Relaxed surfaces of LaYO2CN2 (P21/m)

Miller indices refer to the conventional cell with roughly a = 6.6 Å, b = 3.8 Å, c = 8.3 Å, beta = 90.5°. A slab's termination, or an adsorbate's site, needn't be the most stable one. Unless it was free, the lattice is the bulk crystal's, which may come from another functional.

A (111) slab (8 C, 8 La, 16 N, 16 O and 8 Y atoms), relaxed in r2SCAN+rVV10:
56
Lattice="7.6802 0 0 1.9159 8.9055 0 0 0 26.6026" pbc="T T F"
O 2.965 1.056 7.937
O 6.641 1.096 7.992
N 5.013 4.695 8.541
La 2.874 8.899 8.532
N 8.432 4.713 8.583
Y 4.795 0.066 8.725
C 8.439 5.933 8.695
C 4.98 5.902 8.773
N 8.472 7.16 8.845
La 2.922 3.131 8.896
Y 6.691 3.014 9.032
N 4.923 7.106 9.028
O 0.951 2.085 9.659
O 4.809 2.039 9.76
O 2.933 8.458 10.864
O 6.659 8.507 10.907
N 6.599 3.345 11.515
N 3.025 3.341 11.567
La 8.63 7.385 11.582
C 6.566 4.554 11.721
Y 4.797 7.485 11.651
C 3.025 4.539 11.832
Y 4.779 1.597 11.945
N 6.55 5.758 11.942
La 0.989 1.696 11.968
N 3.011 5.736 12.091
O 2.925 0.577 12.699
O 6.672 0.633 12.661
O 8.685 7.03 13.942
O 4.753 7.087 13.904
N 4.666 1.928 14.512
La 6.689 5.968 14.635
N 1.127 1.905 14.66
Y 2.898 6.067 14.658
C 4.652 3.124 14.77
C 1.111 3.109 14.882
Y 2.88 0.178 14.952
La 6.727 0.279 15.021
N 4.653 4.323 15.035
N 1.078 4.318 15.087
O 2.934 8.062 15.696
O 6.66 8.111 15.738
O 2.868 5.625 16.843
O 6.726 5.578 16.944
N 2.754 0.558 17.575
Y 8.667 4.65 17.57
La 4.755 4.532 17.707
N 6.886 0.504 17.758
C 2.698 1.762 17.829
C 6.919 1.731 17.908
Y 2.882 7.598 17.878
N 6.926 2.95 18.02
N 2.665 2.968 18.061
La 6.719 7.67 18.07
O 8.717 6.567 18.611
O 4.712 6.608 18.665

A (20-1) slab (8 C, 8 La, 16 N, 16 O and 8 Y atoms), relaxed in r2SCAN+rVV10:
56
Lattice="3.839 0 0 0 17.8079 0 0 0 26.6926" pbc="T T F"
O 0.96 7.486 7.888
O 2.879 16.44 8.098
N 0.96 2.113 8.586
La 2.879 6.367 8.586
N 2.879 11.28 8.585
C 2.879 12.498 8.731
C 0.96 3.315 8.83
Y 0.96 15.46 8.766
La 0.96 9.553 8.93
N 2.879 13.717 8.914
Y 2.879 0.55 9.061
N 0.96 4.521 9.094
O 2.879 8.479 9.722
O 0.96 17.412 9.784
O 2.879 6.013 10.915
O 0.96 14.914 10.941
N 2.879 0.955 11.522
Y 0.96 5.033 11.607
N 0.96 9.702 11.593
C 2.879 2.175 11.683
La 2.879 13.785 11.725
N 2.879 3.381 11.866
Y 2.879 8.025 11.9
C 0.96 10.872 11.953
La 0.96 17.032 12.093
N 0.96 12.048 12.308
O 0.96 7.049 12.591
O 2.879 15.915 12.866
O 0.96 4.591 13.827
O 2.879 13.458 14.102
N 2.879 8.459 14.385
La 2.879 3.474 14.599
C 2.879 9.634 14.739
Y 0.96 12.481 14.793
N 0.96 17.125 14.826
C 0.96 0.524 15.01
La 0.96 6.722 14.967
N 2.879 10.804 15.1
Y 2.879 15.474 15.085
N 0.96 1.743 15.17
O 2.879 5.592 15.752
O 0.96 14.493 15.777
O 2.879 3.094 16.908
O 0.96 12.028 16.971
Y 0.96 2.149 17.631
N 2.879 15.986 17.598
N 0.96 6.789 17.779
La 2.879 10.953 17.763
Y 2.879 5.046 17.927
C 2.879 17.192 17.863
C 0.96 8.008 17.962
N 2.879 0.586 18.107
N 0.96 9.227 18.108
La 0.96 14.14 18.106
O 0.96 4.066 18.594
O 2.879 13.021 18.805

A (001) slab (4 C, 4 La, 8 N, 8 O and 4 Y atoms), relaxed in r2SCAN+rVV10:
28
Lattice="3.839 0 0 0 6.6519 0 0 0 30.4897" pbc="T T F"
O 2.879 3.042 7.816
O 0.96 6.193 7.857
La 2.879 0.752 8.426
Y 0.96 4.054 8.48
N 0.96 1.993 9.898
N 2.879 5.074 9.895
C 0.96 1.893 11.126
C 2.879 4.932 11.113
N 0.96 1.785 12.347
N 2.879 4.802 12.336
La 0.96 6.078 13.693
Y 2.879 2.782 13.813
O 2.879 0.62 14.373
O 0.96 3.813 14.408
O 2.879 2.839 16.082
O 0.96 6.032 16.116
Y 0.96 3.87 16.677
La 2.879 0.574 16.796
N 2.879 4.867 18.143
N 0.96 1.85 18.154
C 0.96 1.72 19.376
C 2.879 4.759 19.364
N 0.96 1.578 20.594
N 2.879 4.659 20.592
Y 2.879 2.598 22.01
La 0.96 5.9 22.064
O 2.879 0.459 22.633
O 0.96 3.61 22.674

A (111) slab (12 C, 12 La, 24 N, 24 O and 12 Y atoms), relaxed in r2SCAN+rVV10 with the first 28 atoms held:
84
Lattice="7.6802 0 0 1.9159 8.9055 0 0 0 32.7711" pbc="T T F"
O 8.691 7.049 14.032
O 4.744 7.107 13.989
N 4.686 2.077 14.316
N 1.118 2.058 14.478
C 4.656 3.219 14.758
La 6.699 6.021 14.768
Y 2.887 6.125 14.827
Y 2.871 0.296 14.859
La 6.739 0.4 14.919
C 1.102 3.202 14.929
N 4.64 4.364 15.209
N 1.073 4.344 15.371
O 2.931 8.22 15.698
O 6.664 8.278 15.655
O 6.772 5.806 17.116
O 2.825 5.864 17.073
N 2.767 0.835 17.4
N 6.879 0.816 17.562
C 2.737 1.977 17.842
La 4.78 4.779 17.852
Y 8.648 4.883 17.912
Y 2.868 7.96 17.944
C 6.864 1.96 18.013
La 6.736 8.064 18.003
N 2.721 3.122 18.293
N 6.834 3.102 18.455
O 4.745 7.036 18.739
O 8.692 6.978 18.783
O 2.967 0.853 7.901
O 6.639 0.9 7.957
N 5.01 4.55 8.432
N 8.433 4.56 8.465
La 2.875 8.718 8.526
C 8.442 5.766 8.675
Y 6.711 8.795 8.721
La 2.923 2.979 8.777
C 4.977 5.737 8.752
Y 6.689 2.868 8.926
N 8.475 6.98 8.912
N 4.922 6.922 9.087
O 0.953 1.947 9.561
O 4.807 1.905 9.674
O 2.937 8.339 10.872
O 6.656 8.393 10.916
N 3.018 3.322 11.413
N 6.606 3.308 11.366
La 8.633 7.295 11.633
C 6.575 4.482 11.722
Y 4.795 7.392 11.706
C 3.014 4.478 11.834
Y 4.777 1.556 11.855
La 0.993 1.657 11.866
N 6.559 5.651 12.092
N 2.998 5.63 12.25
O 2.924 0.55 12.634
O 6.675 0.603 12.578
O 8.595 4.63 20.137
O 4.844 4.576 20.193
N 2.757 8.455 20.521
N 6.877 8.434 20.679
C 0.826 0.702 20.937
La 2.846 3.523 20.906
Y 6.742 3.623 20.916
C 4.944 0.698 21.049
Y 8.64 6.693 21.066
La 4.802 6.79 21.138
N 0.821 1.857 21.359
N 4.914 1.872 21.405
O 2.818 5.746 21.9
O 6.779 5.692 21.855
O 6.713 3.274 23.097
O 2.887 3.232 23.21
N 8.513 7.163 23.685
Y 4.83 2.311 23.846
N 4.96 7.105 23.859
La 0.916 2.2 23.994
Y 6.725 5.29 24.05
C 8.459 8.348 24.019
C 4.993 8.319 24.096
La 2.88 5.367 24.245
N 3.086 0.619 24.307
N 6.51 0.63 24.339
O 4.881 4.279 24.815
O 8.553 4.326 24.87
